Relaxed surfaces of Cu2PtZn (P4/mmm)

Miller indices refer to the conventional cell with roughly a = 3.7 Å, c = 3.7 Å. A slab's termination, or an adsorbate's site, needn't be the most stable one. Unless it was free, the lattice is the bulk crystal's, which may come from another functional.

A (111) slab (14 Cu, 7 Pt and 7 Zn atoms), relaxed in r2SCAN:
28
Lattice="5.22 0 0 2.61 4.5932 0 0 0 27.1061" pbc="T T F"
Zn 2.61 0.014 7.04
Cu 1.324 2.254 7.134
Cu 3.896 2.254 7.134
Pt 2.61 4.566 7.2
Cu 1.316 0.819 9.268
Cu 3.904 0.819 9.268
Zn 2.61 3.089 9.267
Pt 5.22 3.12 9.251
Pt 2.61 1.629 11.413
Zn 5.22 1.63 11.397
Cu 3.914 3.925 11.402
Cu 6.526 3.925 11.402
Zn 2.61 0.144 13.553
Pt 5.22 0.144 13.553
Cu 3.915 2.441 13.553
Cu 6.525 2.441 13.553
Cu 1.304 0.956 15.704
Cu 3.916 0.956 15.704
Zn 2.61 3.251 15.709
Pt 5.22 3.252 15.693
Zn 5.22 1.792 17.839
Cu 3.926 4.063 17.838
Cu 6.514 4.063 17.838
Pt 2.61 1.761 17.855
Pt 5.22 0.315 19.906
Cu 3.934 2.627 19.972
Cu 6.506 2.627 19.972
Zn 2.61 0.274 20.066

A (001) slab (8 Cu, 4 Pt and 4 Zn atoms), relaxed in r2SCAN with the first 8 atoms held:
16
Lattice="3.6911 0 0 0 3.6911 0 0 0 27.4486" pbc="T T F"
Cu 1.846 0 10.89
Cu 0 1.846 10.89
Pt 0 0 12.779
Zn 1.846 1.846 12.779
Cu 1.846 0 14.669
Cu 0 1.846 14.669
Pt 0 0 16.559
Zn 1.846 1.846 16.559
Cu 1.846 0 7.183
Cu 0 1.846 7.183
Pt 0 0 8.983
Zn 1.846 1.846 9.022
Cu 1.846 0 18.442
Cu 0 1.846 18.442
Pt 0 0 20.226
Zn 1.846 1.846 20.444

A (221) slab (36 Cu, 18 Pt and 18 Zn atoms), relaxed in r2SCAN:
72
Lattice="5.22 0 0 0 15.9942 0 0 0 25.3218" pbc="T T F"
Cu 1.287 1.221 7.314
Cu 3.933 1.221 7.314
Zn 2.61 7.105 7.739
Zn 0 15.057 7.674
Pt 2.61 15.075 7.838
Pt 0 7.057 7.879
Cu 1.311 4.906 8.366
Cu 3.909 4.906 8.366
Cu 1.324 12.889 8.384
Cu 3.896 12.889 8.384
Zn 2.61 10.727 8.835
Pt 2.61 2.739 8.929
Zn 0 2.777 8.863
Pt 0 10.749 9.016
Cu 1.329 8.561 9.49
Cu 3.891 8.561 9.49
Cu 1.294 0.508 9.642
Cu 3.926 0.508 9.642
Zn 0 6.301 10.241
Pt 2.61 6.315 10.221
Pt 0 14.287 10.214
Zn 2.61 14.28 10.235
Cu 1.308 4.076 10.806
Cu 3.912 4.076 10.806
Cu 1.317 12.069 10.818
Cu 3.903 12.069 10.818
Pt 0 1.887 11.432
Zn 2.61 1.875 11.428
Zn 0 9.825 11.413
Pt 2.61 9.855 11.404
Cu 1.31 7.658 12.043
Cu 3.91 7.658 12.043
Cu 1.303 15.662 12.068
Cu 3.917 15.662 12.068
Pt 0 5.442 12.661
Zn 2.61 5.442 12.661
Zn 0 13.439 12.661
Pt 2.61 13.439 12.661
Cu 1.31 3.226 13.279
Cu 3.91 3.226 13.279
Cu 1.303 11.216 13.254
Cu 3.917 11.216 13.254
Pt 2.61 1.028 13.918
Zn 0 1.058 13.909
Pt 0 8.996 13.89
Zn 2.61 9.008 13.894
Cu 1.308 6.808 14.516
Cu 3.912 6.808 14.516
Cu 1.317 14.808 14.504
Cu 3.903 14.808 14.504
Zn 0 4.583 15.081
Pt 2.61 4.568 15.101
Pt 0 12.59 15.108
Zn 2.61 12.598 15.086
Cu 1.294 10.375 15.68
Cu 3.926 10.375 15.68
Cu 1.329 2.322 15.832
Cu 3.891 2.322 15.832
Pt 0 0.135 16.306
Pt 2.61 8.144 16.393
Zn 2.61 0.156 16.487
Zn 0 8.107 16.459
Cu 1.324 13.988 16.938
Cu 3.896 13.988 16.938
Cu 1.311 5.977 16.956
Cu 3.909 5.977 16.956
Pt 0 3.826 17.443
Pt 2.61 11.802 17.483
Zn 2.61 3.778 17.583
Zn 0 11.82 17.648
Cu 1.287 9.662 18.008
Cu 3.933 9.662 18.008

A (212) slab (36 Cu, 18 Pt and 18 Zn atoms), relaxed in r2SCAN:
72
Lattice="5.2829 0 0 0.1252 15.6805 0 0 0 25.4089" pbc="T T F"
Zn 4.13 14.485 7.242
Cu 1.384 14.471 7.303
Cu 0.012 0.892 7.784
Cu 2.702 8.829 7.799
Pt 2.661 0.896 7.865
Pt 0.084 8.863 7.895
Zn 1.401 3.09 8.264
Zn 4.084 10.991 8.261
Cu 4.008 3.057 8.379
Cu 1.44 10.97 8.364
Cu 0.155 13.062 8.941
Pt 2.811 13.085 8.949
Pt 0.107 5.167 9.021
Cu 2.729 5.159 8.951
Zn 4.064 7.331 9.423
Cu 1.461 7.359 9.473
Zn 1.514 15.268 9.674
Cu 4.173 15.271 9.674
Pt 0.124 1.787 10.245
Pt 2.845 9.593 10.228
Cu 2.757 1.787 10.261
Cu 0.186 9.621 10.26
Cu 1.48 3.955 10.846
Zn 4.096 3.962 10.844
Zn 1.541 11.791 10.831
Cu 4.172 11.794 10.832
Cu 0.182 6.184 11.428
Pt 2.823 6.168 11.419
Pt 0.238 13.955 11.488
Cu 2.884 13.966 11.486
Zn 1.541 8.332 12.049
Cu 1.474 0.47 12.118
Zn 4.122 0.475 12.118
Cu 4.182 8.324 12.063
Cu 0.188 2.668 12.704
Pt 2.829 2.668 12.704
Pt 0.25 10.509 12.704
Cu 2.892 10.509 12.704
Zn 1.536 4.862 13.291
Cu 4.185 4.867 13.291
Cu 1.602 12.694 13.346
Zn 4.243 12.685 13.36
Pt 0.263 7.062 13.921
Cu 2.9 7.051 13.923
Cu 0.319 14.833 13.981
Pt 2.961 14.849 13.99
Zn 1.562 1.374 14.565
Cu 4.179 1.382 14.563
Cu 1.611 9.223 14.577
Zn 4.242 9.226 14.578
Cu 2.902 3.55 15.148
Cu 0.315 11.396 15.149
Pt 0.252 3.55 15.164
Pt 2.938 11.424 15.181
Cu 1.611 5.746 15.735
Zn 4.269 5.749 15.735
Cu 4.323 13.658 15.936
Zn 1.719 13.686 15.986
Pt 0.268 0.17 16.388
Cu 2.93 0.178 16.458
Pt 2.972 7.932 16.46
Cu 0.346 7.955 16.468
Cu 1.651 2.279 17.03
Cu 4.343 10.047 17.045
Zn 4.257 2.247 17.145
Zn 1.7 10.026 17.148
Pt 2.998 4.441 17.544
Pt 0.417 12.154 17.514
Cu 0.364 4.445 17.625
Cu 3.082 12.189 17.61
Cu 4.4 6.546 18.106
Zn 1.654 6.533 18.167
